Relaxed point defects in CoRhGa2 (Fm-3m)

Each is one defect in a periodic cell, named by the atoms that it adds and removes. Nearby atoms may have rearranged, and its site needn't be the most stable one. Unless it was free, the lattice is the bulk crystal's, which may come from another functional.

One interstitial H atom (Co8Ga16HRh8, net moment 0.2 μB), relaxed in r2SCAN with the lattice free:
33
Lattice="-5.9076 -5.9271 0 -5.9075 0.0001 5.9184 -5.9075 0 -5.9184" pbc="T T T"
Ga -7.405 -1.469 -4.467
Ga -10.373 -4.401 -4.448
Rh -11.837 -5.894 -2.986
Co -5.929 -2.953 -2.986
Rh -8.883 -2.932 -2.961
Ga -13.301 -4.401 -1.523
Ga -10.361 -4.449 -1.508
Ga -7.405 -4.449 -1.508
Ga -10.398 -1.459 -1.543
Ga -7.368 -1.459 -1.543
Ga -4.454 -1.469 -1.505
Co -11.857 -5.911 -0.026
Rh -14.791 -5.796 -0.026
Co -8.883 -3.09 -0.026
Rh -11.811 -2.937 -0.026
Rh -5.955 -2.937 -0.026
Co -2.976 -2.942 -0.026
H -8.883 -1.513 -0.026
Rh -2.975 -0.025 -0.026
Ga -13.301 -4.401 1.47
Ga -10.361 -4.449 1.455
Ga -7.405 -4.449 1.455
Ga -10.398 -1.459 1.49
Ga -7.368 -1.459 1.49
Ga -4.454 -1.469 1.452
Co -14.791 -5.915 2.918
Rh -11.837 -5.894 2.933
Co -8.883 -5.915 2.948
Co -5.929 -2.953 2.933
Rh -8.883 -2.932 2.908
Ga -10.373 -4.401 4.396
Ga -7.405 -1.469 4.414
Co -11.816 -5.911 5.892
